Relaxed surfaces of CsBi3Ti11 (P-3m1)

Miller indices refer to the conventional cell with roughly a = 5.9 Å, c = 22.1 Å. A slab's termination, or an adsorbate's site, needn't be the most stable one. Unless it was free, the lattice is the bulk crystal's, which may come from another functional.

A (0001) slab (6 Bi, 2 Cs and 22 Ti atoms), relaxed in r2SCAN+rVV10:
30
Lattice="5.895 0 0 -2.9475 5.1052 0 0 0 36.1267" pbc="T T F"
Cs 0 3.403 8.188
Bi 0 0 9.898
Bi 2.948 1.702 9.875
Bi 0 3.403 12.119
Ti 1.519 0.877 12.306
Ti 4.376 0.877 12.306
Ti 2.948 3.351 12.306
Ti 0 1.689 14.629
Ti 2.948 1.702 14.64
Ti -1.485 4.261 14.629
Ti 1.485 4.261 14.629
Ti 1.468 0.847 16.902
Ti 4.427 0.847 16.902
Ti 0 3.403 16.876
Ti 2.948 3.41 16.902
Ti 0 1.695 19.225
Ti -1.48 4.258 19.225
Ti 1.48 4.258 19.225
Ti 2.948 1.702 19.251
Ti 1.463 0.845 21.498
Ti 4.432 0.845 21.498
Ti 0 3.403 21.487
Ti 2.948 3.416 21.498
Ti 0 1.754 23.821
Ti -1.429 4.228 23.821
Ti 1.429 4.228 23.821
Bi 2.948 1.702 24.007
Bi 0 0 26.228
Bi 0 3.403 26.252
Cs 2.948 1.702 27.938

A (10-10) slab (18 Bi, 6 Cs and 66 Ti atoms), relaxed in r2SCAN+rVV10:
90
Lattice="5.895 0 0 0 22.0998 0 0 0 30.0938" pbc="T T F"
Cs 0 20.709 7.714
Bi 0 3.283 7.844
Bi 0 16.686 7.951
Ti 0 7.834 8.338
Ti 2.948 7.681 8.416
Ti 2.948 12.286 8.449
Ti 0 12.068 8.451
Ti 2.948 16.626 8.511
Ti 1.405 5.517 9.059
Ti 4.49 5.517 9.059
Bi 2.948 3.021 9.246
Ti 1.378 14.442 9.208
Ti 4.517 14.442 9.208
Ti 1.486 9.933 9.299
Ti 4.409 9.933 9.299
Bi 2.948 19.166 9.734
Ti 1.367 16.826 10.756
Ti 4.528 16.826 10.756
Ti 1.494 7.614 10.941
Ti 4.401 7.614 10.941
Ti 1.483 12.209 10.914
Ti 4.412 12.209 10.914
Cs 0 1.313 11.259
Ti 2.948 14.569 11.486
Bi 0 19.298 11.459
Bi 0 5.081 11.622
Ti 2.948 5.242 11.622
Ti 0 9.851 11.724
Ti 0 14.45 11.715
Ti 2.948 9.89 11.753
Bi 2.948 2.822 13.3
Ti 0 16.93 13.308
Bi 2.948 17.044 13.301
Cs 2.948 20.913 13.269
Ti 0 7.55 13.44
Ti 2.948 7.565 13.396
Ti 0 12.193 13.445
Ti 2.948 12.329 13.359
Ti 1.448 14.552 14.144
Ti 4.447 14.552 14.144
Ti 1.522 5.227 14.17
Ti 4.373 5.227 14.17
Ti 1.492 9.851 14.212
Ti 4.403 9.851 14.212
Bi 0 2.77 14.949
Bi 0 19.33 15.145
Ti 1.448 7.548 15.95
Ti 4.447 7.548 15.95
Ti 1.492 12.249 15.882
Ti 4.403 12.249 15.882
Ti 1.522 16.873 15.924
Ti 4.373 16.873 15.924
Ti 0 9.907 16.649
Ti 2.948 9.771 16.735
Ti 0 14.55 16.654
Ti 2.948 14.535 16.697
Cs 2.948 1.187 16.825
Bi 2.948 5.056 16.792
Ti 0 5.17 16.786
Bi 2.948 19.277 16.794
Ti 2.948 12.21 18.341
Ti 0 7.65 18.379
Ti 0 12.249 18.37
Ti 2.948 16.858 18.472
Bi 0 17.019 18.472
Bi 0 2.802 18.635
Ti 2.948 7.531 18.608
Cs 0 20.787 18.835
Ti 1.483 9.891 19.18
Ti 4.412 9.891 19.18
Ti 1.494 14.486 19.152
Ti 4.401 14.486 19.152
Ti 1.367 5.274 19.338
Ti 4.528 5.274 19.338
Bi 2.948 2.934 20.36
Ti 1.486 12.166 20.794
Ti 4.409 12.166 20.794
Bi 2.948 19.079 20.848
Ti 1.378 7.657 20.886
Ti 4.517 7.657 20.886
Ti 1.405 16.582 21.035
Ti 4.49 16.582 21.035
Ti 2.948 5.474 21.582
Ti 2.948 9.813 21.645
Ti 0 10.031 21.643
Ti 2.948 14.419 21.678
Ti 0 14.266 21.756
Bi 0 5.414 22.142
Bi 0 18.817 22.249
Cs 0 1.39 22.38

A (11-21) slab (24 Bi, 8 Cs and 88 Ti atoms), relaxed in r2SCAN+rVV10 with the first 42 atoms held:
120
Lattice="10.2105 0 0 5.1052 22.2955 0 0 0 27.7675" pbc="T T F"
Ti 3.354 4.858 11.662
Ti 9.335 16.457 11.766
Ti 1.702 7.165 11.97
Ti 6.792 7.164 11.97
Ti 3.408 9.411 12.269
Ti 8.509 9.39 12.266
Ti 6.802 11.715 12.577
Ti 11.912 11.737 12.579
Ti 3.419 13.962 12.876
Ti 8.509 13.961 12.876
Ti 11.086 4.669 13.08
Ti 5.981 4.658 13.166
Ti 6.857 16.268 13.184
Bi 11.912 16.446 13.208
Ti 4.262 6.971 13.417
Ti 9.367 6.968 13.444
Bi 5.105 18.663 13.503
Bi 8.509 18.668 13.504
Ti 5.954 9.217 13.726
Ti 11.059 9.216 13.734
Cs 11.912 20.35 13.728
Cs 3.403 0.387 14.039
Ti 4.257 11.521 14.033
Ti 9.362 11.52 14.041
Bi 6.807 2.069 14.264
Bi 10.21 2.073 14.264
Ti 5.948 13.769 14.324
Ti 11.054 13.766 14.35
Bi 3.403 4.291 14.56
Ti 8.459 4.468 14.584
Ti 9.335 16.079 14.602
Ti 4.229 16.068 14.687
Ti 1.686 6.775 14.891
Ti 6.807 6.775 14.891
Ti 3.403 9 15.188
Ti 8.513 9.022 15.191
Ti 6.807 11.347 15.501
Ti 11.907 11.326 15.498
Ti 3.403 13.572 15.798
Ti 8.524 13.572 15.798
Ti 5.981 4.279 16.002
Ti 11.962 15.879 16.105
Bi 6.543 5.444 7.126
Cs 3.529 3.006 7.374
Bi 10.79 5.265 7.431
Bi 4.04 7.259 7.715
Ti 4.213 12.282 8.404
Ti 9.357 12.572 8.494
Ti 11.526 14.334 8.579
Ti 6.114 14.284 8.688
Ti 8.565 5.958 8.842
Ti 4.19 16.335 8.916
Ti 6.51 7.846 9.119
Ti 9.615 16.143 9.061
Ti 11.621 7.45 9.156
Ti 8.789 9.605 9.421
Ti 3.678 9.634 9.451
Ti 12.017 11.862 9.634
Ti 6.869 11.868 9.676
Ti 5.93 5.214 9.994
Bi 10.359 18.784 9.981
Ti 3.357 14.16 10.147
Bi 6.822 16.778 10.115
Bi 13.592 18.893 10.063
Ti 11.026 5.024 10.28
Ti 8.315 14.234 10.28
Ti 12.046 16.466 10.271
Cs 6.975 20.563 10.475
Ti 4.225 7.287 10.631
Cs 8.401 0.899 10.655
Ti 9.481 7.361 10.75
Ti 11.095 9.603 10.881
Bi 5.029 2.616 11.042
Ti 5.954 9.628 10.973
Ti 4.277 11.825 11.129
Ti 9.35 11.793 11.09
Bi 1.777 2.468 11.18
Ti 10.912 14.143 11.258
Ti 5.844 14.188 11.407
Bi 8.428 4.634 11.499
Ti 4.261 16.501 11.711
Ti 11.055 4.236 16.057
Bi 6.888 16.103 16.268
Ti 9.471 6.549 16.361
Ti 4.403 6.594 16.509
Ti 11.039 8.912 16.639
Bi 13.538 18.268 16.588
Ti 5.965 8.944 16.677
Bi 10.287 18.121 16.726
Ti 9.362 11.109 16.795
Ti 4.221 11.134 16.886
Ti 5.835 13.376 17.018
Ti 11.09 13.45 17.136
Cs 6.914 19.838 17.112
Cs 8.341 0.174 17.292
Ti 3.27 4.271 17.497
Ti 7 6.503 17.488
Ti 4.29 15.713 17.487
Ti 1.749 6.576 17.62
Bi 1.724 1.843 17.704
Bi 8.493 3.958 17.652
Bi 4.956 1.952 17.786
Ti 9.386 15.523 17.773
Ti 3.299 8.875 18.133
Ti 8.447 8.869 18.091
Ti 6.526 11.132 18.346
Ti 11.638 11.103 18.316
Ti 8.806 12.891 18.648
Ti 3.695 13.287 18.612
Ti 5.701 4.594 18.707
Ti 11.126 4.402 18.852
Ti 6.75 14.779 18.926
Ti 9.201 6.452 19.08
Ti 3.79 6.403 19.189
Ti 5.958 8.165 19.273
Ti 11.102 8.455 19.363
Bi 11.276 13.478 20.053
Bi 4.526 15.472 20.337
Cs 11.786 17.731 20.393
Bi 8.773 15.292 20.641

A (10-11) slab (18 Bi, 6 Cs and 66 Ti atoms), relaxed in r2SCAN+rVV10 with the first 50 atoms held:
90
Lattice="5.895 0 0 2.9475 22.6818 0 0 0 33.3255" pbc="T T F"
Ti 1.478 10.559 12.777
Ti 4.417 10.559 12.777
Ti 2.948 8.103 13.08
Ti 5.895 8.081 13.08
Bi 2.948 0.884 13.164
Bi 2.948 17.58 13.528
Ti 4.464 15.028 13.837
Ti 7.326 15.028 13.837
Ti 2.948 12.579 14.103
Ti 5.895 12.575 14.118
Ti 2.948 5.511 14.233
Ti 5.895 5.507 14.248
Ti 1.517 3.057 14.514
Ti 4.378 3.057 14.514
Bi 5.895 0.506 14.823
Bi 5.895 17.201 15.187
Ti 2.948 10.005 15.271
Ti 5.895 9.982 15.271
Ti 1.47 7.527 15.574
Ti 4.425 7.527 15.574
Cs 5.895 21.147 16.099
Ti 5.895 14.47 16.252
Bi 2.948 14.634 16.341
Ti 4.435 11.999 16.613
Ti 7.356 11.999 16.613
Ti 1.46 4.937 16.713
Ti 4.435 4.937 16.713
Bi 2.948 2.302 16.985
Ti 5.895 2.466 17.074
Cs 2.948 18.471 17.227
Ti 1.47 9.41 17.751
Ti 4.425 9.41 17.751
Ti 2.948 6.932 18.054
Ti 5.895 6.954 18.055
Bi 2.948 22.417 18.138
Bi 5.895 16.43 18.502
Ti 4.378 13.879 18.812
Ti 7.412 13.879 18.812
Ti 2.948 11.425 19.092
Ti 5.895 11.43 19.078
Ti 2.948 4.358 19.222
Ti 5.895 4.362 19.207
Ti 1.431 1.908 19.488
Ti 4.464 1.908 19.488
Bi 5.895 22.039 19.798
Ti 2.948 8.833 20.245
Ti 5.895 8.855 20.245
Bi 2.948 16.052 20.161
Ti 1.478 6.378 20.549
Ti 4.417 6.378 20.549
Bi 5.895 2.68 7.832
Bi 2.948 2.041 9.142
Ti 5.895 6.883 9.338
Ti 2.948 6.746 9.377
Ti 1.416 4.488 9.576
Ti 4.479 4.488 9.576
Ti 2.948 11.163 10.434
Ti 5.895 11.119 10.452
Cs 5.895 0.021 10.726
Ti 1.474 8.726 10.719
Ti 4.421 8.726 10.719
Bi 5.895 15.617 11.061
Ti 2.948 15.572 11.535
Ti 4.446 13.175 11.749
Ti 7.344 13.175 11.749
Ti 1.497 6.082 11.834
Ti 4.399 6.082 11.834
Bi 5.895 3.475 11.979
Ti 2.948 3.602 12.027
Cs 5.895 19.381 11.95
Ti 2.948 13.334 21.299
Bi 5.895 13.461 21.347
Cs 2.948 20.237 21.375
Ti 1.497 10.855 21.492
Ti 4.399 10.855 21.492
Ti 1.449 3.761 21.577
Ti 4.446 3.761 21.577
Ti 2.948 1.364 21.791
Bi 5.895 1.319 22.264
Ti 1.474 8.21 22.606
Ti 4.421 8.21 22.606
Cs 5.895 16.915 22.6
Ti 2.948 5.774 22.892
Ti 5.895 5.817 22.874
Ti 4.479 12.448 23.75
Ti 7.311 12.448 23.75
Ti 2.948 10.19 23.949
Ti 5.895 10.053 23.987
Bi 2.948 14.895 24.183
Bi 5.895 14.257 25.494

A (01-11) slab (18 Bi, 6 Cs and 66 Ti atoms), relaxed in r2SCAN+rVV10 with the first 44 atoms held:
90
Lattice="5.895 0 0 -2.9475 22.6818 0 0 0 32.3329" pbc="T T F"
Ti 1.487 8.764 12.786
Ti 4.408 8.764 12.786
Bi 2.948 3.953 13.032
Ti 0 11.145 13.117
Ti 2.948 11.165 13.107
Ti 0 18.278 13.164
Bi 2.948 18.464 13.172
Bi 0 6.516 14.186
Ti 2.948 6.702 14.194
Ti 2.948 13.835 14.242
Ti 0 13.815 14.251
Bi 0 21.027 14.327
Ti -1.46 16.216 14.573
Ti 1.46 16.216 14.573
Cs 0 2.678 15.073
Ti 0 9.344 15.295
Ti 2.948 9.341 15.28
Ti -1.47 11.741 15.601
Ti 1.47 11.741 15.601
Ti -1.517 18.87 15.724
Ti 1.517 18.87 15.724
Bi 2.948 21.415 15.984
Bi 2.948 4.715 16.349
Ti 1.517 7.259 16.609
Ti 4.378 7.259 16.609
Ti -1.47 14.388 16.732
Ti 1.47 14.388 16.732
Ti 0 16.785 17.038
Ti 2.948 16.788 17.053
Cs 2.948 0.769 17.26
Ti 1.46 9.913 17.76
Ti 4.435 9.913 17.76
Bi 0 5.102 18.006
Ti 0 12.314 18.081
Ti 2.948 12.294 18.091
Ti 2.948 19.427 18.138
Bi 0 19.613 18.147
Bi 2.948 7.665 19.16
Ti 0 7.851 19.169
Ti 0 14.984 19.216
Ti 2.948 14.964 19.226
Bi 2.948 22.176 19.301
Ti -1.487 17.365 19.547
Ti 1.487 17.365 19.547
Bi 0 16.993 8.002
Ti 2.948 17.052 8.467
Bi 2.948 19.764 9.181
Ti 2.948 12.724 9.407
Cs 2.948 1.831 9.531
Ti 0 12.626 9.452
Ti -1.419 15.056 9.701
Ti 1.419 15.056 9.701
Ti 0 8.287 10.342
Ti 2.948 8.132 10.457
Ti 1.475 10.64 10.712
Ti 4.42 10.64 10.712
Ti -1.391 17.675 10.718
Ti 1.391 17.675 10.718
Bi 0 20.24 10.818
Bi 0 3.74 11.172
Ti 1.426 6.169 11.677
Ti 4.469 6.169 11.677
Ti -1.491 13.23 11.824
Ti 1.491 13.23 11.824
Ti 2.948 15.659 12.021
Ti 0 15.601 12.127
Cs 2.948 22.274 12.199
Cs 2.948 3.855 20.134
Ti 0 10.528 20.206
Ti 2.948 10.47 20.312
Ti -1.491 12.899 20.509
Ti 1.491 12.899 20.509
Ti -1.426 19.96 20.656
Ti 1.426 19.96 20.656
Bi 0 22.389 21.161
Bi 0 5.889 21.515
Ti 1.391 8.454 21.615
Ti 4.504 8.454 21.615
Ti -1.475 15.489 21.621
Ti 1.475 15.489 21.621
Ti 2.948 17.998 21.876
Ti 0 17.842 21.991
Ti -1.419 11.074 22.632
Ti 1.419 11.074 22.632
Cs 0 1.616 22.802
Ti 2.948 13.406 22.926
Ti 0 13.503 22.881
Bi 2.948 6.366 23.152
Ti 2.948 9.077 23.866
Bi 0 9.137 24.331

A (11-22) slab (24 Bi, 8 Cs and 88 Ti atoms), relaxed in r2SCAN+rVV10 with the first 46 atoms held:
120
Lattice="10.2105 0 0 0 22.8725 0 0 0 27.9742" pbc="T T F"
Bi 1.702 0.497 11.88
Bi 5.105 0.502 11.881
Ti 3.403 12.47 12.023
Ti 8.524 12.47 12.023
Ti 0.848 7.656 12.26
Ti 5.954 7.653 12.268
Bi 8.509 2.663 12.457
Ti 3.354 2.836 12.504
Ti 1.752 14.718 12.623
Bi 6.807 14.892 12.669
Ti 4.257 9.899 12.867
Ti 9.362 9.901 12.859
Ti 1.702 5.085 13.104
Ti 6.792 5.084 13.103
Bi 0 17.053 13.245
Bi 3.403 17.058 13.247
Ti 0.843 12.094 13.434
Ti 5.948 12.087 13.46
Ti 3.408 7.275 13.688
Ti 8.509 7.254 13.682
Cs 6.807 18.697 13.684
Ti 0.876 2.468 13.886
Ti 5.981 2.445 13.969
Ti 4.229 14.35 14.005
Ti 9.335 14.327 14.088
Ti 1.702 9.541 14.292
Ti 6.802 9.52 14.287
Cs 3.403 20.971 14.29
Ti 4.262 4.708 14.514
Ti 9.367 4.701 14.54
Bi 0 22.614 14.729
Bi 6.807 22.61 14.728
Ti 3.419 11.711 14.871
Ti 8.509 11.71 14.871
Ti 0.848 6.894 15.116
Ti 5.954 6.896 15.108
Bi 3.403 1.903 15.305
Ti 8.459 2.077 15.352
Ti 6.857 13.959 15.471
Bi 1.702 14.132 15.517
Ti 4.257 9.142 15.707
Ti 9.362 9.14 15.715
Ti 1.686 4.325 15.951
Ti 6.807 4.325 15.951
Bi 5.105 16.293 16.093
Bi 8.509 16.298 16.095
Cs 3.484 22.823 8.35
Bi 6.881 1.723 8.455
Bi 10.126 1.751 8.475
Ti 6.074 4.483 8.459
Ti 0.629 4.493 8.642
Ti 1.715 11.081 8.894
Ti 6.814 11.198 8.88
Ti 4.097 6.351 9.034
Ti 8.97 6.385 8.979
Ti 8.775 13.089 9.336
Bi 3.427 3.52 9.415
Ti 3.519 13.07 9.37
Ti 1.066 8.195 9.514
Ti 6.206 8.362 9.512
Bi 1.514 15.323 9.545
Ti 8.413 3.774 9.682
Ti 6.747 15.095 9.817
Bi 8.142 17.567 9.854
Ti 4.382 10.509 10.001
Ti 9.504 10.539 10.048
Bi 5.145 17.61 10.151
Cs 1.575 19.068 10.418
Ti 1.878 5.772 10.524
Ti 6.868 5.917 10.472
Ti 0.804 12.823 10.759
Ti 5.828 12.795 10.788
Ti 3.404 8.043 10.949
Cs 8.41 21.913 10.879
Ti 5.99 3.181 11.004
Ti 8.49 8.114 10.959
Ti 0.906 3.168 11.069
Ti 9.252 15.132 11.099
Ti 4.178 15.04 11.174
Ti 1.715 10.233 11.42
Ti 6.821 10.308 11.465
Ti 9.515 5.46 11.558
Ti 4.355 5.376 11.659
Ti 5.855 11.419 16.315
Ti 0.696 11.335 16.416
Ti 3.389 6.487 16.509
Ti 8.495 6.562 16.554
Ti 6.032 1.755 16.8
Ti 0.959 1.663 16.875
Ti 9.304 13.628 16.905
Ti 1.72 8.681 17.016
Ti 6.807 8.752 17.025
Ti 4.22 13.614 16.971
Cs 1.801 17.755 17.095
Ti 4.382 4 17.186
Ti 9.407 3.972 17.215
Ti 3.342 10.878 17.502
Ti 8.332 11.023 17.45
Cs 8.635 20.599 17.557
Bi 5.065 22.058 17.823
Ti 0.706 6.256 17.926
Ti 5.829 6.286 17.973
Bi 2.068 22.101 18.12
Ti 3.464 1.7 18.157
Ti 1.798 13.022 18.292
Bi 8.697 1.472 18.429
Ti 4.005 8.433 18.462
Ti 9.145 8.6 18.46
Ti 1.436 3.706 18.638
Ti 6.691 3.725 18.604
Bi 6.784 13.275 18.559
Ti 6.113 10.444 18.94
Ti 1.24 10.411 18.995
Ti 3.396 5.597 19.094
Ti 8.496 5.714 19.08
Ti 9.581 12.302 19.332
Ti 4.136 12.312 19.515
Bi 0.084 15.044 19.499
Bi 3.329 15.072 19.519
Cs 6.726 16.845 19.624

A (11-20) slab (24 Bi, 8 Cs and 88 Ti atoms), relaxed in r2SCAN+rVV10 with the first 60 atoms held:
120
Lattice="10.2105 0 0 0 22.0998 0 0 0 26.7395" pbc="T T F"
Cs 8.509 1.177 11.138
Bi 1.702 2.873 11.138
Bi 5.105 2.878 11.138
Bi 8.509 5.115 11.138
Ti 3.354 5.294 11.138
Ti 1.702 7.622 11.138
Ti 6.792 7.621 11.138
Ti 3.408 9.888 11.138
Ti 8.509 9.866 11.138
Ti 1.702 12.234 11.138
Ti 6.802 12.212 11.138
Ti 3.419 14.479 11.138
Ti 8.509 14.478 11.138
Ti 6.857 16.806 11.138
Bi 1.702 16.985 11.138
Bi 5.105 19.222 11.138
Bi 8.509 19.227 11.138
Cs 1.702 20.923 11.138
Ti 0.876 5.294 12.568
Ti 4.262 7.621 12.598
Ti 9.367 7.621 12.625
Ti 0.848 9.888 12.615
Ti 5.954 9.888 12.607
Ti 4.257 12.212 12.607
Ti 9.362 12.212 12.615
Ti 0.843 14.479 12.625
Ti 5.948 14.479 12.598
Ti 9.335 16.806 12.568
Ti 5.981 5.294 12.654
Ti 4.229 16.806 12.654
Cs 3.403 1.177 14.085
Bi 0 2.878 14.085
Bi 6.807 2.873 14.085
Bi 3.403 5.115 14.085
Ti 8.459 5.294 14.085
Ti 1.686 7.621 14.085
Ti 6.807 7.622 14.085
Ti 3.403 9.866 14.085
Ti 8.513 9.888 14.085
Ti 1.697 12.212 14.085
Ti 6.807 12.234 14.085
Ti 3.403 14.478 14.085
Ti 8.524 14.479 14.085
Ti 1.752 16.806 14.085
Bi 6.807 16.985 14.085
Bi 0 19.222 14.085
Bi 3.403 19.227 14.085
Cs 6.807 20.923 14.085
Ti 5.981 5.294 15.516
Ti 9.367 7.621 15.546
Ti 0.843 14.479 15.546
Ti 4.229 16.806 15.516
Ti 0.876 5.294 15.602
Ti 4.262 7.621 15.572
Ti 0.848 9.888 15.555
Ti 5.954 9.888 15.563
Ti 4.257 12.212 15.563
Ti 9.362 12.212 15.555
Ti 5.948 14.479 15.572
Ti 9.335 16.806 15.602
Cs 3.373 1.562 7.753
Bi 7.112 3.176 7.823
Bi 3.098 18.924 7.823
Cs 6.837 20.538 7.753
Bi 10.113 3.113 8.04
Bi 3.557 5.443 8.016
Bi 6.654 16.656 8.016
Bi 0.098 18.987 8.04
Ti 8.531 5.61 8.322
Ti 6.591 7.706 8.342
Ti 3.62 14.394 8.342
Ti 1.679 16.49 8.322
Ti 1.588 7.693 8.357
Ti 3.557 9.927 8.396
Ti 8.7 9.853 8.35
Ti 1.51 12.247 8.35
Ti 6.654 12.172 8.396
Ti 8.623 14.406 8.357
Ti 6.037 5.292 9.565
Ti 4.173 16.808 9.565
Ti 0.89 5.346 9.668
Ti 0.805 9.931 9.749
Ti 9.406 12.169 9.749
Ti 9.32 16.754 9.668
Ti 4.269 7.607 9.76
Ti 9.454 7.642 9.79
Ti 5.897 9.894 9.768
Ti 4.313 12.206 9.768
Ti 0.757 14.458 9.79
Ti 5.941 14.492 9.76
Ti 6.881 7.618 16.814
Ti 3.33 14.482 16.814
Ti 1.707 7.771 16.914
Ti 8.477 9.872 16.929
Ti 3.378 9.985 16.943
Ti 6.833 12.115 16.943
Ti 1.734 12.228 16.929
Ti 8.504 14.329 16.914
Ti 3.261 5.461 17.029
Ti 6.95 16.638 17.029
Bi 8.504 5.154 17.206
Bi 1.707 16.946 17.206
Cs 8.305 1.306 17.423
Cs 1.905 20.794 17.423
Bi 1.715 3.072 17.455
Bi 4.939 3.127 17.532
Bi 5.271 18.973 17.532
Bi 8.495 19.028 17.455
Ti 5.7 5.77 18.222
Ti 4.51 16.329 18.222
Ti 9.245 7.768 18.341
Ti 6.134 9.823 18.341
Ti 4.077 12.277 18.341
Ti 0.965 14.332 18.341
Ti 0.956 5.752 18.397
Ti 3.886 7.773 18.381
Ti 1.075 10.008 18.379
Ti 9.135 12.091 18.379
Ti 6.325 14.327 18.381
Ti 9.254 16.348 18.397

A (11-20) slab (24 Bi, 8 Cs and 88 Ti atoms), relaxed in r2SCAN+rVV10 with the first 48 atoms held:
120
Lattice="10.2105 0 0 0 22.0998 0 0 0 28.1701" pbc="T T F"
Cs 8.509 1.177 12.654
Bi 1.702 2.873 12.654
Bi 5.105 2.878 12.654
Bi 8.509 5.115 12.654
Ti 3.354 5.294 12.654
Ti 1.702 7.622 12.654
Ti 6.792 7.621 12.654
Ti 3.408 9.888 12.654
Ti 8.509 9.866 12.654
Ti 1.702 12.234 12.654
Ti 6.802 12.212 12.654
Ti 3.419 14.479 12.654
Ti 8.509 14.478 12.654
Ti 6.857 16.806 12.654
Bi 1.702 16.985 12.654
Bi 5.105 19.222 12.654
Bi 8.509 19.227 12.654
Cs 1.702 20.923 12.654
Ti 0.876 5.294 14.085
Ti 4.262 7.621 14.115
Ti 9.367 7.621 14.142
Ti 0.848 9.888 14.132
Ti 5.954 9.888 14.124
Ti 4.257 12.212 14.124
Ti 9.362 12.212 14.132
Ti 0.843 14.479 14.142
Ti 5.948 14.479 14.115
Ti 9.335 16.806 14.085
Ti 5.981 5.294 14.171
Ti 4.229 16.806 14.171
Cs 3.403 1.177 15.602
Bi 0 2.878 15.602
Bi 6.807 2.873 15.602
Bi 3.403 5.115 15.602
Ti 8.459 5.294 15.602
Ti 1.686 7.621 15.602
Ti 6.807 7.622 15.602
Ti 3.403 9.866 15.602
Ti 8.513 9.888 15.602
Ti 1.697 12.212 15.602
Ti 6.807 12.234 15.602
Ti 3.403 14.478 15.602
Ti 8.524 14.479 15.602
Ti 1.752 16.806 15.602
Bi 6.807 16.985 15.602
Bi 0 19.222 15.602
Bi 3.403 19.227 15.602
Cs 6.807 20.923 15.602
Bi 9.81 16.869 7.995
Ti 8.914 7.806 8.332
Ti 3.862 12.088 8.338
Ti 6.045 5.785 8.361
Ti 4.131 7.791 8.433
Ti 6.111 10.089 8.435
Ti 9.201 12.176 8.447
Ti 1.054 14.38 8.384
Ti 4.065 16.569 8.414
Ti 0.549 5.859 8.543
Ti 0.998 9.78 8.467
Ti 5.829 14.21 8.507
Cs 7.302 20.5 9.074
Bi 6.833 3.078 9.227
Bi 10.049 3.153 9.155
Cs 3.3 1.298 9.362
Bi 3.358 19.09 9.412
Bi 3.39 5.14 9.501
Bi 6.724 16.864 9.502
Ti 8.344 5.463 9.701
Ti 8.643 14.551 9.715
Ti 3.327 14.401 9.762
Ti 1.722 16.755 9.794
Ti 6.795 7.8 9.87
Ti 3.338 9.878 9.886
Ti 8.438 10.001 9.853
Ti 1.7 12.146 9.852
Ti 6.905 12.301 9.887
Ti 1.831 7.614 9.98
Ti 5.962 5.26 11.148
Ti 9.477 7.585 11.058
Ti 4.314 12.261 11.113
Ti 0.896 5.243 11.197
Ti 4.316 7.512 11.212
Ti 0.793 9.917 11.244
Ti 5.88 9.937 11.241
Ti 9.357 12.253 11.227
Ti 0.82 14.48 11.237
Ti 6.067 14.573 11.223
Ti 4.218 16.78 11.167
Ti 9.288 16.855 11.156
Ti 9.44 12.212 16.937
Ti 5.87 14.447 16.939
Ti 4.344 7.631 16.951
Ti 9.381 7.627 16.973
Ti 0.816 9.906 16.978
Ti 5.9 9.909 16.975
Ti 4.285 12.145 16.966
Ti 5.996 5.341 17.075
Ti 9.356 16.721 17.076
Ti 4.24 16.765 17.07
Ti 0.937 5.293 17.176
Ti 0.917 14.584 17.229
Ti 8.661 9.98 18.341
Ti 3.432 5.604 18.423
Ti 1.481 7.701 18.404
Ti 6.694 7.702 18.383
Ti 3.602 9.839 18.395
Ti 1.521 12.178 18.384
Ti 6.539 12.174 18.388
Ti 8.629 14.207 18.437
Ti 3.563 14.344 18.386
Ti 6.911 16.368 18.543
Bi 5.017 3.09 18.685
Bi 8.675 5.476 18.728
Bi 1.906 16.933 18.715
Bi 2.017 3.185 18.938
Cs 8.527 1.627 19.003
Bi 8.414 18.884 18.986
Cs 2.003 20.767 18.959
Bi 5.294 18.647 19.054
Ti 9.566 16.404 19.621
